Relaxed structures: F-43m CdTe(110) on Fm-3m Mg2Si(110)

1 cell of CdTe(110) on 1 of Mg2Si(110), with [1-10] along [1-10]; the film is strained by −3.1% and −3.1% in the plane and +3.4% along its normal. The learned potential PET-MAD placed the film on the substrate, for up to three pairs of terminations. DFT then relaxed up to 6 Å on each side of the interface, with the rest of the substrate held and the rest of the film rigid, and the same atoms of each slab alone.

The interface (10 Cd, 20 Mg, 10 Si and 10 Te atoms), relaxed in r2SCAN+rVV10:
50
Lattice="4.4702 0 0 0 6.3218 0 0 0 57.6" pbc="T T F"
Si 2.233 3.16 6.735
Mg 4.47 1.705 6.85
Mg 4.47 4.61 6.855
Si 0.001 0.001 8.951
Mg 2.236 1.607 8.972
Mg 2.237 4.716 8.974
Mg 0 1.58 11.225
Si 2.235 3.161 11.225
Mg 0 4.741 11.225
Si 0 0 13.46
Mg 2.235 1.58 13.46
Mg 2.235 4.741 13.46
Mg 0 1.58 15.695
Si 2.235 3.161 15.695
Mg 0 4.741 15.695
Si 0 0 17.93
Mg 2.235 1.58 17.93
Mg 2.235 4.741 17.93
Mg 0 1.58 20.165
Si 2.235 3.161 20.165
Mg 0 4.741 20.165
Si 4.468 0.004 22.39
Mg 2.232 1.576 22.394
Mg 2.232 4.745 22.395
Mg 4.466 1.601 24.617
Si 2.23 3.15 24.64
Mg 4.465 4.734 24.606
Mg 2.228 4.862 26.715
Si 4.463 0.045 26.793
Mg 2.228 1.594 26.934
Cd 4.464 5.137 29.07
Te 2.228 3.297 29.215
Te 4.445 0.147 31.568
Cd 2.208 1.804 31.634
Te 2.21 3.35 33.965
Cd 4.444 5.02 33.966
Te 4.445 0.189 36.35
Cd 2.209 1.859 36.351
Te 2.21 3.35 38.735
Cd 4.444 5.02 38.736
Te 4.445 0.189 41.12
Cd 2.209 1.859 41.121
Te 2.21 3.35 43.505
Cd 4.444 5.02 43.506
Te 4.445 0.189 45.89
Cd 2.209 1.859 45.89
Te 2.208 3.421 48.203
Cd 4.443 5.117 48.371
Cd 2.211 1.379 50.049
Te 4.446 0.013 50.89

The slab of Fm-3m Mg2Si(110) alone (20 Mg and 10 Si atoms), relaxed in r2SCAN+rVV10:
30
Lattice="4.4702 0 0 0 6.3218 0 0 0 33.6" pbc="T T F"
Si 2.233 3.16 6.73
Mg 4.47 1.705 6.845
Mg 4.47 4.61 6.851
Si 0.001 0.001 8.947
Mg 2.236 1.607 8.968
Mg 2.237 4.716 8.969
Mg 0 1.58 11.22
Si 2.235 3.161 11.22
Mg 0 4.741 11.22
Si 0 0 13.456
Mg 2.235 1.58 13.456
Mg 2.235 4.741 13.456
Mg 0 1.58 15.691
Si 2.235 3.161 15.691
Mg 0 4.741 15.691
Si 0 0 17.926
Mg 2.235 1.58 17.926
Mg 2.235 4.741 17.926
Mg 0 1.58 20.161
Si 2.235 3.161 20.161
Mg 0 4.741 20.161
Si 4.468 0 22.355
Mg 2.233 1.567 22.388
Mg 2.233 4.752 22.388
Mg 4.466 1.555 24.624
Mg 4.465 4.774 24.625
Si 2.232 3.162 24.651
Mg 2.227 1.449 26.742
Mg 2.232 4.872 26.742
Si 4.463 0.003 26.87

The strained slab of F-43m CdTe(110) alone (10 Cd and 10 Te atoms), relaxed in r2SCAN+rVV10:
20
Lattice="4.4702 0 0 0 6.3218 0 0 0 35.84" pbc="T T F"
Te 2.204 3.179 6.956
Cd 4.439 4.546 7.803
Cd 2.203 1.96 9.476
Te 4.437 0.263 9.648
Te 2.204 3.35 11.959
Cd 4.438 5.02 11.96
Te 4.439 0.189 14.344
Cd 2.203 1.859 14.345
Te 2.204 3.35 16.729
Cd 4.438 5.02 16.729
Te 4.439 0.189 19.114
Cd 2.203 1.859 19.114
Te 2.204 3.35 21.498
Cd 4.438 5.02 21.499
Te 4.439 0.189 23.883
Cd 2.203 1.859 23.884
Te 2.201 3.421 26.196
Cd 4.437 5.117 26.364
Cd 2.204 1.379 28.043
Te 4.44 0.013 28.884
